Relaxed crystal structures

AgAlSe2 (Pna21), relaxed in r2SCAN+rVV10:
{"group": "Pna2_1", "cell": {"a": 6.909, "b": 8.348, "c": 6.754}, "sites": [["Al", "4a", 0.0712, 0.1257, 0], ["Ag", "4a", 0.4098, 0.1247, 0.5088], ["Se", "4a", 0.4027, 0.1387, 0.8967], ["Se", "4a", 0.0576, 0.1108, 0.3544]]}

Ag9MgAl7Se16 (P-43n), relaxed in r2SCAN+rVV10:
{"group": "P-43n", "cell": {"a": 11.664}, "sites": [["Mg", "2a", 0, 0, 0], ["Al", "6c", 0.25, 0.5, 0], ["Ag", "6d", 0.25, 0, 0.5], ["Al", "8e", 0.2445, 0.2445, 0.2445], ["Ag", "12f", 0.2657, 0, 0], ["Se", "8e", 0.1278, 0.1278, 0.1278], ["Se", "24i", 0.3554, 0.3717, 0.1227]]}

Ag6Mg7Al4Se16 (I-43m), relaxed in r2SCAN+rVV10:
{"group": "I-43m", "cell": {"a": 11.762}, "sites": [["Ag", "12e", 0.2644, 0, 0], ["Mg", "2a", 0, 0, 0], ["Mg", "12d", 0.25, 0.5, 0], ["Al", "8c", 0.2452, 0.2452, 0.2452], ["Se", "8c", 0.1281, 0.1281, 0.1281], ["Se", "24g", 0.1375, 0.1375, 0.6254]]}

Ag3Al5Se9 (Pna21), relaxed in r2SCAN+rVV10:
{"group": "Pna2_1", "cell": {"a": 20.722, "b": 12.132, "c": 6.626}, "sites": [["Ag", "4a", 0.1129, -0.0121, -0.0088], ["Ag", "4a", 0.4344, -0.0051, 0], ["Ag", "4a", 0.4542, 0.6461, 0.0081], ["Al", "4a", 0.1182, 0.6503, 0.0034], ["Al", "4a", 0.1116, 0.3282, -0.0032], ["Al", "4a", 0.2762, 0.4765, 0.002], ["Al", "4a", 0.2776, 0.8169, -0.0219], ["Al", "4a", 0.437, 0.3078, -0.0128], ["Se", "4a", 0.1141, -0.0226, 0.3879], ["Se", "4a", 0.4407, -0.0077, 0.3954], ["Se", "4a", 0.451, 0.6708, 0.3964], ["Se", "4a", 0.1268, 0.6652, 0.3576], ["Se", "4a", 0.1155, 0.312, 0.3561], ["Se", "4a", 0.2671, 0.4836, 0.3582], ["Se", "4a", 0.28, 0.8172, 0.3531], ["Se", "4a", 0.4351, 0.3016, 0.3479], ["Se", "4a", 0.2727, 0.1451, 0.361]]}

AgAlSe2 (P213), relaxed in r2SCAN+rVV10:
{"group": "P2_13", "cell": {"a": 11.603}, "sites": [["Al", "4a", 0.1139, 0.1139, 0.1139], ["Al", "12b", 0.6321, 0.3706, 0.3699], ["Ag", "4a", 0.6255, 0.6255, 0.6255], ["Ag", "12b", 0.1273, 0.8758, 0.8707], ["Se", "4a", 0.0007, 0.0007, 0.0007], ["Se", "4a", 0.4887, 0.4887, 0.4887], ["Se", "12b", 0.2297, 0.2488, 0.0048], ["Se", "12b", 0.2526, 0.2493, 0.514]]}

AgAlSe2 (P212121), relaxed in r2SCAN+rVV10:
{"group": "P2_12_12_1", "cell": {"a": 20.865, "b": 8.36, "c": 6.721}, "sites": [["Al", "4a", 0.2705, 0.13, 0.087], ["Al", "4a", 0.396, 0.6209, 0.5898], ["Al", "4a", 0.4378, 0.372, 0.0902], ["Ag", "4a", 0.2799, 0.6271, 0.0992], ["Ag", "4a", 0.3878, 0.1337, 0.5826], ["Ag", "4a", 0.4243, 0.88, 0.1302], ["Se", "4a", 0.27, 0.11, 0.4429], ["Se", "4a", 0.2856, 0.6338, 0.4888], ["Se", "4a", 0.3796, 0.1436, 0.9765], ["Se", "4a", 0.3965, 0.6096, 0.9473], ["Se", "4a", 0.4437, 0.3903, 0.4465], ["Se", "4a", 0.4517, 0.8623, 0.5156]]}

Ag2MgAl2Se5 (P21), relaxed in r2SCAN+rVV10:
{"group": "P2_1", "cell": {"a": 8.384, "b": 6.731, "c": 17.67, "beta": 95.68}, "sites": [["Ag", "2a", 0.3872, 0.0992, 0.029], ["Ag", "2a", 0.8923, 0.5947, 0.1616], ["Ag", "2a", 0.1663, 0.1303, 0.2119], ["Ag", "2a", 0.7219, 0.3816, 0.3828], ["Mg", "2a", 0.4882, 0.9162, 0.4251], ["Mg", "2a", 0.9893, 0.9125, 0.4283], ["Al", "2a", 0.8782, 0.0917, 0.0256], ["Al", "2a", 0.4065, 0.5929, 0.1739], ["Al", "2a", 0.667, 0.0931, 0.221], ["Al", "2a", 0.2258, 0.4123, 0.3715], ["Se", "2a", 0.8943, 0.4469, 0.0235], ["Se", "2a", 0.367, 0.4869, 0.0433], ["Se", "2a", 0.889, 0.9866, 0.1555], ["Se", "2a", 0.4226, 0.9498, 0.1689], ["Se", "2a", 0.6518, 0.4495, 0.2273], ["Se", "2a", 0.1793, 0.5217, 0.2409], ["Se", "2a", 0.2237, 0.0586, 0.3675], ["Se", "2a", 0.725, 0.9908, 0.3505], ["Se", "2a", 0.4675, 0.5361, 0.4363], ["Se", "2a", 1.0028, 0.5307, 0.433]]}

AgAlSe2 (P212121), relaxed in r2SCAN+rVV10:
{"group": "P2_12_12_1", "cell": {"a": 34.674, "b": 8.359, "c": 6.741}, "sites": [["Al", "4a", 0.2638, 0.124, 0.0859], ["Al", "4a", 0.3363, 0.6277, 0.5848], ["Al", "4a", 0.3629, 0.3724, 0.0835], ["Al", "4a", 0.437, 0.8774, 0.5854], ["Al", "4a", 0.4629, 0.1284, 0.0866], ["Ag", "4a", 0.2669, 0.6198, 0.091], ["Ag", "4a", 0.3323, 0.1236, 0.5939], ["Ag", "4a", 0.3677, 0.872, 0.0957], ["Ag", "4a", 0.4314, 0.3646, 0.5831], ["Ag", "4a", 0.4556, 0.625, 0.1243], ["Se", "4a", 0.2618, 0.1125, 0.441], ["Se", "4a", 0.2702, 0.6425, 0.4797], ["Se", "4a", 0.3298, 0.1359, 0.9827], ["Se", "4a", 0.3375, 0.61, 0.9398], ["Se", "4a", 0.361, 0.3896, 0.4386], ["Se", "4a", 0.3705, 0.8625, 0.484], ["Se", "4a", 0.4286, 0.3593, 0.9751], ["Se", "4a", 0.4377, 0.8923, 0.9417], ["Se", "4a", 0.465, 0.1094, 0.4422], ["Se", "4a", 0.4702, 0.6357, 0.5111]]}

Ag3Al5Se9 (P21/c), relaxed in r2SCAN+rVV10:
{"group": "P2_1/n", "cell": {"a": 6.514, "b": 20.893, "c": 12.118, "beta": 87.78}, "sites": [["Ag", "4e", 0.7977, 0.108, 0.9734], ["Ag", "4e", 0.8653, 0.4278, 0.9823], ["Ag", "4e", 0.9385, 0.4267, 0.6141], ["Al", "4e", 0.8496, 0.1157, 0.6438], ["Al", "4e", 0.8582, 0.1075, 0.3184], ["Al", "4e", 0.8485, 0.2712, 0.4651], ["Al", "4e", 0.8365, 0.2768, 0.8039], ["Al", "4e", 0.8321, 0.4323, 0.2994], ["Se", "4e", 0.2151, 0.1219, 0.9666], ["Se", "4e", 0.2636, 0.4449, 0.9848], ["Se", "4e", 0.3055, 0.4612, 0.6626], ["Se", "4e", 0.2079, 0.1297, 0.6558], ["Se", "4e", 0.2262, 0.1159, 0.2976], ["Se", "4e", 0.2111, 0.2682, 0.4719], ["Se", "4e", 0.2168, 0.2842, 0.8039], ["Se", "4e", 0.1951, 0.4463, 0.2893], ["Se", "4e", 0.2079, 0.2757, 0.1386]]}

AgAlSe2 (P212121), relaxed in r2SCAN:
{"group": "P2_12_12_1", "cell": {"a": 34.863, "b": 8.408, "c": 6.776}, "sites": [["Al", "4a", 0.2639, 0.1245, 0.0802], ["Al", "4a", 0.3359, 0.6272, 0.5794], ["Al", "4a", 0.363, 0.373, 0.0783], ["Al", "4a", 0.4364, 0.8768, 0.5799], ["Al", "4a", 0.4629, 0.1279, 0.0807], ["Ag", "4a", 0.2673, 0.6218, 0.0861], ["Ag", "4a", 0.332, 0.1232, 0.5878], ["Ag", "4a", 0.368, 0.8732, 0.0891], ["Ag", "4a", 0.4309, 0.3676, 0.5793], ["Ag", "4a", 0.4578, 0.6237, 0.1084], ["Se", "4a", 0.2616, 0.1111, 0.4346], ["Se", "4a", 0.27, 0.642, 0.4758], ["Se", "4a", 0.3298, 0.1375, 0.9774], ["Se", "4a", 0.3379, 0.6098, 0.9337], ["Se", "4a", 0.3607, 0.3902, 0.4325], ["Se", "4a", 0.3702, 0.8608, 0.4784], ["Se", "4a", 0.4286, 0.3583, 0.9709], ["Se", "4a", 0.4379, 0.8925, 0.9349], ["Se", "4a", 0.4632, 0.1096, 0.4357], ["Se", "4a", 0.4696, 0.6374, 0.4997]]}
